Relaxed structures from a DFT study of interstitial H near the interface of amorphous HfO2 on amorphous InGaZnO4

They can include metastable forms and reference structures, such as a clean host or a free molecule. Learned potentials proposed many of the starting structures, and made any amorphous part.

A periodic cell (Ga20HHf40In20O160Zn20, charge -1), relaxed in r2SCAN:
261
Lattice="11 0 0 0 11 0 0 0 26.3517" pbc="T T T"
O 7.87 1.052 0.06
O 6.052 8.402 0.112
In 1.718 9.32 0.251
O 4.376 5.72 0.449
O 5.168 0.1 0.468
Ga 0.866 4.355 0.722
O 3.436 8.277 0.681
In 9.527 2.174 0.899
O 10.363 5.607 0.903
Zn 5.22 2.038 1.009
O 0.199 7.975 1.132
O 7.609 9.795 1.539
Zn 6.975 7.522 1.615
O 7.175 5.443 1.716
In 4.832 9.591 1.832
In 1.866 1.062 1.921
In 9.682 9.591 1.874
O 0.734 10.312 1.85
O 0.743 2.867 1.994
O 1.837 5.392 1.979
Zn 7.262 0.62 2.07
O 3.645 2.171 2.206
In 3.635 6.619 2.225
O 6.623 2.453 2.341
Ga 8.987 5.537 2.263
O 8.782 7.485 2.323
Ga 0.644 6.785 2.486
O 9.264 0.856 2.632
O 9.213 3.677 2.667
O 5.355 7.778 2.797
O 3.183 10.468 2.833
Zn 2.934 3.793 2.903
Zn 6.18 4.233 2.946
O 1.971 7.852 3.135
O 5.826 10.897 3.391
O 4.48 4.91 3.463
Ga 1.591 9.643 3.586
Zn 4.2 0.953 3.74
O 10.449 5.95 3.654
Zn 8.108 2.48 3.849
In 0.085 3.858 3.811
O 10.323 9.332 3.937
O 1.2 0.659 4.099
In 9.121 7.647 4.548
In 10.176 0.411 4.626
O 1.977 4.049 4.581
O 7.654 6.051 4.552
In 5.784 7.257 4.779
Ga 6.806 10.449 4.858
O 6.727 3.352 4.997
O 3.659 6.869 4.95
O 7.29 8.727 4.993
O 8.132 0.783 5.182
O 10.211 2.663 5.239
O 3.699 1.774 5.401
O 2.065 9.492 5.423
In 3.628 4.856 5.554
Ga 7.247 4.863 5.908
In 1.986 0.653 6.116
Zn 5.382 2.232 6.084
Ga 2.973 8.068 6.118
O 5.906 0.177 6.3
O 5.613 5.651 6.307
O 9.908 7.556 6.493
O 10.955 10.765 6.53
O 4.74 8.544 6.684
Zn 0.355 8.831 6.88
Ga 7.739 1.119 7.048
Ga 10.653 3.118 6.982
O 8.332 4.94 7.389
O 1.827 7.503 7.423
O 0.067 4.838 7.455
Ga 4.807 10.225 7.455
O 0.995 1.96 7.626
O 3.257 4.532 7.566
O 6.479 2.368 7.672
Ga 9.736 6.163 7.653
Zn 5.469 7.013 7.704
O 3.058 10.72 7.74
O 9.202 2.236 7.787
O 8.435 10.666 7.9
Zn 1.733 5.67 8.123
In 10.35 0.415 8.485
O 7.147 7.314 8.603
O 0.52 9.563 8.936
In 7.855 3.554 8.97
O 5.738 10.513 8.985
In 7.471 9.266 9.069
Zn 2.009 2.207 9.203
O 4.477 6.439 9.236
Ga 4.169 4.513 9.253
Ga 2.336 9.933 9.32
Zn 5.539 1.462 9.439
O 10.153 6.792 9.354
O 3.923 2.648 9.514
O 3.74 8.924 9.937
O 6.061 4.447 9.976
O 2.404 5.397 10.096
O 2.179 0.421 10.348
O 7.245 1.981 10.252
Ga 10.762 8.431 10.251
O 10.191 1.12 10.438
O 9.059 9.538 10.428
In 6.279 6.569 10.459
O 9.095 4.118 10.597
Ga 3.172 7.174 10.556
O 1.409 2.735 10.99
Ga 9.681 5.902 10.975
O 1.542 8.008 11.045
O 6.457 8.766 10.998
Ga 4.919 9.869 11.11
In 8.382 0.599 11.279
O 5.111 0.693 11.309
Zn 0.678 0.544 11.615
In 3.42 1.828 11.586
Ga 1.774 4.405 11.621
O 7.966 6.33 11.632
Zn 6.801 3.328 11.709
O 10.158 7.627 11.839
O 4.567 6.745 11.878
O 0.088 5.147 12.007
O 3.575 3.923 12.074
In 8.272 8.519 12.268
In 9.907 3.192 12.353
O 0.316 9.881 12.648
O 4.309 9.418 12.801
O 7.975 2.153 12.858
Ga 4.505 5.222 12.881
Ga 0.881 8.116 12.912
O 8.054 10.531 13.018
O 10.8 1.526 13.218
O 6.207 4.482 13.168
O 2.693 0.952 13.329
O 2.061 6.598 13.46
Zn 5.525 8.198 13.517
O 1.363 3.802 13.638
Zn 7.797 5.797 13.667
O 7.27 7.661 13.857
Zn 10.187 10.657 13.913
O 9.471 4.579 13.979
H 10.818 7.438 14.058
Zn 3.254 10.235 14.149
Hf 0.413 5.5 14.227
Hf 1.463 1.999 14.486
Hf 7.437 0.967 14.59
O 4.309 5.502 14.715
O 1.919 8.803 14.799
O 5.676 2.237 15.058
Hf 3.023 7.113 15.292
Hf 5.72 4.219 15.379
O 4.746 8.175 15.352
O 8.972 10.873 15.392
O 0.683 0.266 15.555
O 7.397 5.189 15.635
O 8.45 2.342 15.713
O 6.12 10.818 15.73
O 2.904 2.549 15.868
O 0.114 2.779 15.925
O 1.754 5.547 15.903
O 10.298 5.946 15.931
O 3.388 10.695 16.07
Hf 9.207 4.241 16.179
Hf 4.549 1.234 16.513
Hf 10.021 1.132 16.573
Hf 1.335 9.68 16.706
Hf 5.87 9.038 16.784
O 7.537 8.027 16.934
O 2.426 7.787 17.177
O 10.829 8.22 17.153
O 5.436 4.274 17.331
Hf 1.79 3.327 17.476
Hf 0.635 6.373 17.48
O 10.914 4.298 17.684
O 10.457 10.569 17.837
O 5.113 7.397 17.931
O 5.862 1.455 18.045
O 8.328 4.61 17.954
Hf 9.059 8.733 18.143
Hf 6.753 6.091 18.156
O 9.338 1.964 18.302
O 3.488 2.275 18.284
O 2.264 10.222 18.356
O 5.112 9.906 18.536
O 1.046 1.925 18.63
O 2.135 5.108 18.601
O 7.953 10.37 18.574
Hf 3.557 8.474 19.018
Hf 5.227 3.205 19.148
O 8.127 7.164 19.207
Hf 9.821 3.769 19.306
O 10.602 6.106 19.332
Hf 9.665 0.408 19.64
Hf 2.563 0.82 19.672
O 5.848 5.278 19.71
O 1.677 7.744 19.71
Hf 6.309 0.234 19.752
O 9.984 8.886 19.994
O 6.849 2.496 20.166
O 4.564 1.253 20.382
Hf 1.392 5.736 20.399
O 0.507 0.147 20.612
O 8.639 4.775 20.554
O 2.995 9.905 20.626
O 0.425 4.007 20.734
O 4.272 7.578 20.673
O 9.689 2.188 20.768
O 4.173 3.815 20.796
O 8.108 0.156 20.928
Hf 9.265 6.693 20.918
Hf 0.805 9.102 21.041
O 2.268 1.976 21.376
O 5.982 9.909 21.457
Hf 4.677 5.704 21.598
Hf 7.531 3.533 21.739
O 0.167 7.007 21.771
Hf 0.38 2.216 21.874
O 7.899 7.817 21.867
O 2.554 5.919 22.009
Hf 4.12 2.317 22.32
O 6.515 5.195 22.297
Hf 4.182 9.212 22.263
Hf 7.898 9.769 22.401
O 2.078 8.677 22.617
O 10.065 9.541 22.582
O 4.023 0.212 22.845
O 6.153 2.409 22.876
O 8.96 5.646 22.879
O 5.09 7.376 23.107
O 4.152 4.275 23.221
O 8.698 2.896 23.27
O 0.609 0.801 23.458
O 0.393 3.384 23.522
Hf 1.526 6.955 23.467
Hf 7.246 6.718 23.572
O 8.507 0.114 24.016
O 7.255 8.757 24.125
O 3.247 2.109 24.294
Hf 9.683 4.418 24.355
Hf 10.39 10.413 24.38
O 3.956 9.258 24.519
O 6.11 0.302 24.57
Hf 7.295 1.992 24.587
O 0.092 6.015 24.623
O 2.951 6.33 24.714
Hf 4.11 0.235 24.875
O 5.889 5.827 24.899
O 0.604 8.625 24.897
Hf 1.192 2.062 25.008
Hf 3.999 4.349 25.186
O 8.476 6.348 25.278
Hf 4.579 7.412 25.332
O 8.23 3.603 25.627
O 5.561 3.059 25.73
Hf 7.261 10.024 25.795
O 10.777 0.815 25.921
O 10.739 3.351 25.932
Hf 10.143 7.274 25.884
O 9.291 9.256 25.918
O 2.255 3.687 26.016
O 2.366 0.386 26.117
Zn 6.854 4.835 26.269

A periodic cell (Ga20HHf40In20O160Zn20, net moment 1 μB), relaxed in r2SCAN:
261
Lattice="11 0 0 0 11 0 0 0 26.3517" pbc="T T T"
O 7.879 1.061 0.046
O 6.057 8.408 0.097
In 1.726 9.326 0.237
O 4.374 5.721 0.43
O 5.18 0.098 0.454
Ga 0.863 4.356 0.712
O 3.442 8.28 0.665
In 9.536 2.176 0.897
O 10.364 5.606 0.871
Zn 5.236 2.038 0.997
O 0.217 7.971 1.116
O 7.621 9.8 1.526
Zn 6.98 7.52 1.596
O 7.18 5.447 1.691
In 4.841 9.587 1.821
O 0.741 10.312 1.838
In 1.877 1.061 1.907
In 9.693 9.584 1.861
O 0.741 2.858 1.972
O 1.839 5.386 1.976
Zn 7.272 0.618 2.071
O 3.655 2.171 2.185
Ga 8.994 5.534 2.234
In 3.644 6.614 2.211
O 6.632 2.443 2.34
O 8.791 7.483 2.293
Ga 0.66 6.792 2.479
O 9.265 0.861 2.634
O 9.223 3.681 2.639
O 5.362 7.771 2.781
O 3.196 10.466 2.822
Zn 2.949 3.792 2.891
Zn 6.2 4.225 2.917
O 1.992 7.85 3.132
O 4.505 4.902 3.447
O 5.84 10.882 3.391
O 10.458 5.954 3.635
Ga 1.61 9.639 3.577
Zn 4.223 0.958 3.711
In 0.1 3.863 3.788
Zn 8.148 2.473 3.852
O 10.344 9.313 3.924
O 1.218 0.644 4.085
O 7.67 6.019 4.52
In 9.128 7.63 4.52
In 10.189 0.398 4.598
O 1.991 4.022 4.576
In 5.793 7.218 4.756
Ga 6.829 10.412 4.841
O 3.676 6.836 4.948
O 6.763 3.31 5.011
O 7.298 8.687 4.985
O 8.16 0.721 5.21
O 10.186 2.657 5.193
O 3.731 1.762 5.383
O 2.071 9.469 5.434
In 3.662 4.813 5.54
Ga 7.271 4.842 5.882
In 2.015 0.66 6.086
Zn 5.415 2.207 6.062
Ga 2.995 8.035 6.113
O 5.967 0.123 6.327
O 5.644 5.629 6.317
O 9.914 7.559 6.483
O 10.962 10.771 6.506
O 4.752 8.501 6.71
Zn 0.389 8.835 6.777
Ga 10.625 3.092 6.935
Ga 7.731 1.028 7.067
O 0.076 4.806 7.408
O 8.342 4.927 7.388
O 1.825 7.48 7.407
Ga 4.866 10.175 7.464
O 0.985 1.958 7.607
O 3.279 4.515 7.57
Ga 9.764 6.135 7.588
O 6.452 2.287 7.698
Zn 5.545 6.989 7.715
O 3.137 10.773 7.719
O 9.185 2.206 7.768
O 8.453 10.637 8.041
Zn 1.743 5.645 8.053
In 10.388 0.433 8.451
O 7.196 7.283 8.677
In 7.801 3.509 8.918
O 0.588 9.566 8.869
O 5.726 10.42 9.057
Zn 1.994 2.308 9.167
Ga 4.194 4.545 9.239
In 7.555 9.215 9.202
O 4.508 6.466 9.258
O 10.283 6.692 9.34
Ga 2.371 10.034 9.25
Zn 5.48 1.415 9.417
O 3.906 2.687 9.557
O 6.082 4.488 10.004
O 3.614 8.925 10.02
O 2.39 5.426 10.08
Ga 10.903 8.352 10.094
O 2.128 0.484 10.318
O 7.142 2.015 10.269
O 10.058 0.94 10.44
In 6.326 6.575 10.523
Ga 3.149 7.154 10.532
O 9.096 3.972 10.565
O 9.255 9.039 10.588
Ga 9.678 5.694 10.786
O 1.274 2.79 10.934
O 1.375 7.89 11.143
O 6.487 8.766 11.085
Ga 4.91 9.858 11.099
In 8.223 0.629 11.311
O 5.065 0.684 11.316
Zn 0.611 0.541 11.564
In 3.369 1.84 11.57
Ga 1.699 4.436 11.574
O 8.199 6.417 11.616
Zn 6.702 3.305 11.709
O 4.534 6.749 11.891
O 0.057 5.32 11.957
O 3.471 3.931 12.114
In 9.866 3.151 12.389
In 8.335 8.485 12.412
O 0.228 9.886 12.589
O 4.23 9.4 12.78
O 7.91 2.141 12.881
Ga 4.46 5.212 12.875
Ga 1.108 8.336 13.014
O 8.063 10.51 13.037
O 6.175 4.506 13.133
O 10.783 1.506 13.201
O 2.665 0.977 13.324
O 1.972 6.674 13.515
Zn 5.448 8.155 13.483
O 1.212 3.816 13.577
O 10.326 7.499 13.597
Zn 7.799 5.741 13.651
O 7.184 7.572 13.832
Zn 10.143 10.711 13.892
O 9.432 4.541 13.952
Hf 0.337 5.53 14.168
Zn 3.341 10.306 14.178
Hf 1.435 2.022 14.485
H 10.059 7.744 14.502
Hf 7.397 0.983 14.629
O 4.266 5.519 14.708
O 1.865 8.842 14.758
O 5.646 2.263 15.073
Hf 2.993 7.11 15.32
O 4.69 8.212 15.331
Hf 5.684 4.242 15.393
O 8.941 10.88 15.404
O 0.656 0.298 15.529
O 7.376 5.179 15.609
O 8.415 2.354 15.725
O 6.064 10.83 15.716
O 2.873 2.595 15.844
O 0.074 2.798 15.909
O 1.695 5.554 15.881
O 10.24 5.989 15.877
O 3.336 10.731 16.069
Hf 9.185 4.25 16.181
Hf 4.515 1.267 16.532
Hf 9.995 1.153 16.573
Hf 1.295 9.737 16.727
Hf 5.837 9.045 16.78
O 7.515 8.05 16.915
O 10.776 8.248 17.081
O 2.372 7.83 17.151
O 5.405 4.303 17.33
Hf 1.767 3.371 17.465
Hf 0.587 6.399 17.462
O 10.875 4.337 17.653
O 10.478 10.596 17.819
O 8.3 4.632 17.938
O 5.079 7.41 17.904
O 5.848 1.479 18.033
Hf 9.032 8.761 18.14
Hf 6.736 6.114 18.167
O 9.323 1.978 18.297
O 3.47 2.302 18.261
O 2.244 10.264 18.353
O 5.098 9.927 18.518
O 7.946 10.404 18.547
O 1.026 1.981 18.627
O 2.101 5.153 18.57
Hf 3.536 8.506 19.027
Hf 5.214 3.225 19.154
O 8.107 7.198 19.203
Hf 9.814 3.777 19.301
O 10.578 6.152 19.306
Hf 9.666 0.419 19.646
Hf 6.304 0.259 19.75
Hf 2.549 0.855 19.68
O 5.83 5.303 19.705
O 1.655 7.784 19.694
O 9.976 8.964 19.964
O 6.839 2.513 20.162
O 4.552 1.28 20.364
Hf 1.375 5.778 20.386
O 8.616 4.784 20.52
O 0.515 0.181 20.603
O 2.996 9.936 20.613
O 0.404 4.047 20.713
O 4.258 7.601 20.658
O 9.687 2.205 20.759
O 4.16 3.836 20.788
O 8.101 0.175 20.914
Hf 9.249 6.687 20.919
Hf 0.784 9.137 21.048
O 2.261 2.013 21.372
O 5.98 9.929 21.438
Hf 4.664 5.725 21.601
Hf 7.529 3.549 21.743
O 0.151 7.03 21.749
Hf 0.373 2.249 21.877
O 7.906 7.833 21.856
O 2.541 5.94 21.99
Hf 4.118 2.341 22.321
O 6.507 5.211 22.282
Hf 4.177 9.234 22.26
Hf 7.896 9.784 22.393
O 2.075 8.696 22.6
O 10.076 9.562 22.557
O 4.023 0.233 22.834
O 8.95 5.638 22.847
O 6.151 2.429 22.867
O 5.085 7.391 23.088
O 4.145 4.297 23.209
O 8.705 2.902 23.26
O 0.603 0.824 23.442
O 0.401 3.411 23.514
Hf 1.522 6.975 23.463
Hf 7.243 6.731 23.562
O 8.512 0.12 24
O 7.25 8.77 24.108
O 3.253 2.127 24.287
Hf 9.679 4.432 24.354
Hf 10.392 10.426 24.373
O 3.959 9.274 24.503
O 6.115 0.314 24.555
Hf 7.3 2.003 24.581
O 0.085 6.03 24.598
O 2.946 6.348 24.698
Hf 4.116 0.25 24.868
O 5.888 5.843 24.882
O 0.607 8.633 24.88
Hf 1.194 2.07 24.999
Hf 3.994 4.357 25.18
O 8.483 6.355 25.247
Hf 4.579 7.425 25.321
O 8.224 3.619 25.611
O 5.56 3.068 25.719
Hf 7.262 10.034 25.786
O 10.784 0.813 25.908
O 10.734 3.349 25.915
Hf 10.146 7.284 25.872
O 9.294 9.26 25.899
O 2.249 3.7 26.001
O 2.372 0.396 26.102
Zn 6.839 4.838 26.253

A periodic cell (Ga20HHf40In20O160Zn20, charge -1), relaxed in r2SCAN:
261
Lattice="11 0 0 0 11 0 0 0 26.3517" pbc="T T T"
O 7.862 1.049 0.048
O 6.044 8.391 0.1
In 1.718 9.305 0.236
O 4.359 5.705 0.432
O 5.163 0.083 0.453
Ga 0.845 4.334 0.718
O 3.435 8.263 0.668
In 9.523 2.155 0.906
O 10.342 5.579 0.868
Zn 5.231 2.021 1.01
O 0.218 7.945 1.111
O 7.604 9.787 1.525
Zn 6.974 7.516 1.612
O 7.169 5.435 1.706
In 4.835 9.574 1.826
O 0.739 10.289 1.835
In 1.867 1.041 1.919
In 9.685 9.582 1.864
O 0.726 2.838 1.977
O 1.829 5.366 1.974
Zn 7.271 0.606 2.084
O 3.644 2.154 2.19
Ga 8.984 5.519 2.247
In 3.639 6.598 2.225
O 6.63 2.433 2.343
O 8.795 7.475 2.28
Ga 0.657 6.775 2.481
O 9.275 0.819 2.618
O 9.213 3.66 2.657
O 5.355 7.76 2.791
O 3.191 10.445 2.831
Zn 2.949 3.773 2.908
Zn 6.201 4.215 2.955
O 1.988 7.833 3.129
O 5.832 10.874 3.393
O 4.494 4.893 3.455
O 10.451 5.938 3.63
Ga 1.599 9.619 3.59
Zn 4.211 0.938 3.724
In 0.099 3.851 3.801
Zn 8.135 2.471 3.879
O 10.35 9.304 3.924
O 1.22 0.625 4.088
O 7.668 6.026 4.512
In 9.131 7.627 4.522
In 10.19 0.39 4.614
O 1.992 4.021 4.582
In 5.783 7.243 4.783
Ga 6.829 10.419 4.848
O 6.733 3.341 4.999
O 3.663 6.834 4.956
O 7.308 8.697 4.958
O 8.15 0.748 5.188
O 10.197 2.638 5.202
O 3.725 1.753 5.387
O 2.053 9.44 5.446
In 3.664 4.82 5.558
Ga 7.267 4.861 5.886
In 2.012 0.644 6.106
Zn 5.406 2.194 6.082
Ga 2.996 8.023 6.147
O 5.971 0.117 6.335
O 5.66 5.673 6.34
O 9.951 7.541 6.463
O 10.967 10.79 6.521
O 4.769 8.496 6.694
Zn 0.388 8.849 6.789
Ga 10.648 3.066 6.949
Ga 7.755 1.015 7.078
O 0.113 4.789 7.363
O 8.347 4.949 7.381
O 1.833 7.465 7.443
Ga 4.891 10.157 7.485
O 1.003 1.946 7.638
O 3.306 4.507 7.58
Ga 9.805 6.112 7.566
O 6.478 2.287 7.679
O 3.15 10.747 7.707
O 9.197 2.21 7.783
Zn 5.609 7.038 7.758
O 8.487 10.592 7.98
Zn 1.763 5.622 8.089
In 10.371 0.436 8.51
O 7.219 7.405 8.748
In 7.791 3.531 8.916
O 0.611 9.571 8.861
O 5.718 10.422 9.087
Zn 2.03 2.29 9.19
Ga 4.222 4.547 9.263
O 4.528 6.481 9.262
O 10.335 6.627 9.314
Ga 2.401 10.018 9.253
Zn 5.513 1.411 9.428
In 7.618 9.316 9.403
O 3.939 2.67 9.551
O 6.096 4.53 9.991
Ga 10.997 8.272 10.045
O 3.664 8.919 9.997
O 2.447 5.385 10.102
O 2.17 0.464 10.328
O 7.146 2.066 10.276
O 10.032 1.007 10.515
O 9.079 4.013 10.54
In 6.368 6.603 10.542
Ga 3.199 7.147 10.534
O 9.39 8.903 10.648
Ga 9.696 5.712 10.805
O 1.309 2.753 10.97
O 1.465 7.869 11.097
Ga 4.931 9.856 11.103
In 8.107 0.491 11.293
O 6.459 8.691 11.29
O 5.136 0.678 11.355
Zn 0.622 0.528 11.548
In 3.42 1.797 11.582
Ga 1.755 4.4 11.616
Zn 6.704 3.249 11.731
O 8.226 6.422 11.707
O 0.079 5.231 11.911
O 4.584 6.727 11.93
O 3.56 3.886 12.076
In 9.899 3.043 12.245
In 8.732 8.426 12.584
O 0.369 9.926 12.63
O 4.172 9.402 12.756
O 7.949 2.054 12.87
Ga 4.473 5.181 12.889
Ga 1.134 8.299 12.983
O 6.206 4.476 13.13
O 10.868 1.533 13.249
O 8.233 10.421 13.153
Zn 5.487 8.16 13.326
O 2.768 1.018 13.393
O 10.467 7.451 13.409
O 2.079 6.676 13.482
O 1.343 3.919 13.577
Zn 7.881 5.572 13.556
O 9.508 4.456 13.913
O 7.299 7.535 13.945
Zn 10.274 10.72 13.946
Hf 0.287 5.645 14.095
Zn 3.326 10.298 14.183
Hf 1.495 2.128 14.44
Hf 7.535 0.935 14.647
O 4.287 5.457 14.722
O 1.907 8.827 14.787
H 7.449 7.714 14.903
O 5.738 2.247 15.082
O 4.794 8.14 15.234
Hf 3.034 7.091 15.29
Hf 5.726 4.211 15.391
O 7.419 5.162 15.545
O 9.08 10.879 15.487
O 0.789 0.315 15.592
O 8.535 2.334 15.728
O 6.169 10.837 15.72
O 2.954 2.594 15.862
O 0.191 2.817 15.92
O 1.693 5.601 15.855
O 10.235 5.988 15.861
O 3.536 10.622 16.105
Hf 9.228 4.247 16.152
Hf 4.567 1.268 16.512
Hf 10.125 1.173 16.622
O 7.532 8.23 16.716
Hf 5.762 9.091 16.736
Hf 1.319 9.686 16.715
O 10.808 8.246 17.108
O 2.433 7.82 17.158
O 5.454 4.285 17.343
Hf 0.596 6.385 17.425
Hf 1.785 3.351 17.451
O 10.881 4.324 17.649
O 8.3 4.625 17.9
O 5.116 7.393 17.881
O 10.465 10.579 17.876
O 5.844 1.455 18.052
Hf 9.022 8.804 18.066
Hf 6.676 6.055 18.193
O 9.336 1.994 18.312
O 3.471 2.294 18.285
O 2.26 10.246 18.343
O 1.027 1.912 18.551
O 2.101 5.143 18.561
O 5.105 9.891 18.565
O 7.947 10.423 18.599
Hf 3.526 8.493 19.027
O 8.078 7.227 19.085
Hf 5.202 3.195 19.174
Hf 9.782 3.818 19.29
O 10.566 6.113 19.29
Hf 9.613 0.451 19.654
Hf 2.535 0.836 19.664
O 5.798 5.284 19.728
O 1.637 7.772 19.691
Hf 6.283 0.225 19.772
O 9.94 8.844 19.964
O 6.834 2.522 20.177
O 4.545 1.268 20.378
Hf 1.355 5.765 20.37
O 8.562 4.835 20.485
O 0.462 0.166 20.596
O 2.973 9.922 20.613
O 0.404 4.021 20.69
O 4.234 7.574 20.658
O 9.637 2.246 20.778
O 4.133 3.818 20.798
Hf 9.231 6.749 20.84
O 8.076 0.177 20.958
Hf 0.745 9.116 21.035
O 2.237 1.984 21.364
O 5.956 9.904 21.454
Hf 4.629 5.705 21.622
O 0.119 7.008 21.741
Hf 7.553 3.556 21.753
O 7.866 7.812 21.841
Hf 0.349 2.245 21.873
O 2.509 5.918 21.991
Hf 4.103 2.323 22.322
O 6.474 5.188 22.288
Hf 4.145 9.216 22.262
Hf 7.872 9.763 22.407
O 2.042 8.678 22.591
O 10.048 9.535 22.554
O 4.003 0.214 22.835
O 8.915 5.582 22.836
O 6.141 2.431 22.865
O 5.055 7.372 23.092
O 4.115 4.281 23.22
O 8.694 2.869 23.284
O 0.577 0.808 23.437
O 0.387 3.398 23.511
Hf 1.495 6.956 23.458
Hf 7.231 6.698 23.551
O 8.492 0.086 24.016
O 7.234 8.738 24.114
O 3.231 2.105 24.285
Hf 9.653 4.422 24.361
Hf 10.377 10.404 24.372
O 3.934 9.258 24.503
O 6.098 0.297 24.552
Hf 7.273 1.996 24.588
O 0.062 6.016 24.598
O 2.923 6.34 24.7
Hf 4.099 0.234 24.871
O 5.874 5.828 24.885
O 0.589 8.617 24.881
Hf 1.173 2.048 24.997
Hf 3.974 4.341 25.19
O 8.472 6.333 25.239
Hf 4.564 7.41 25.322
O 8.194 3.613 25.619
O 5.534 3.046 25.721
Hf 7.249 10.018 25.788
O 10.769 0.787 25.904
O 10.715 3.323 25.917
Hf 10.129 7.267 25.881
O 9.28 9.24 25.907
O 2.228 3.681 26
O 2.356 0.38 26.102
Zn 6.821 4.837 26.267
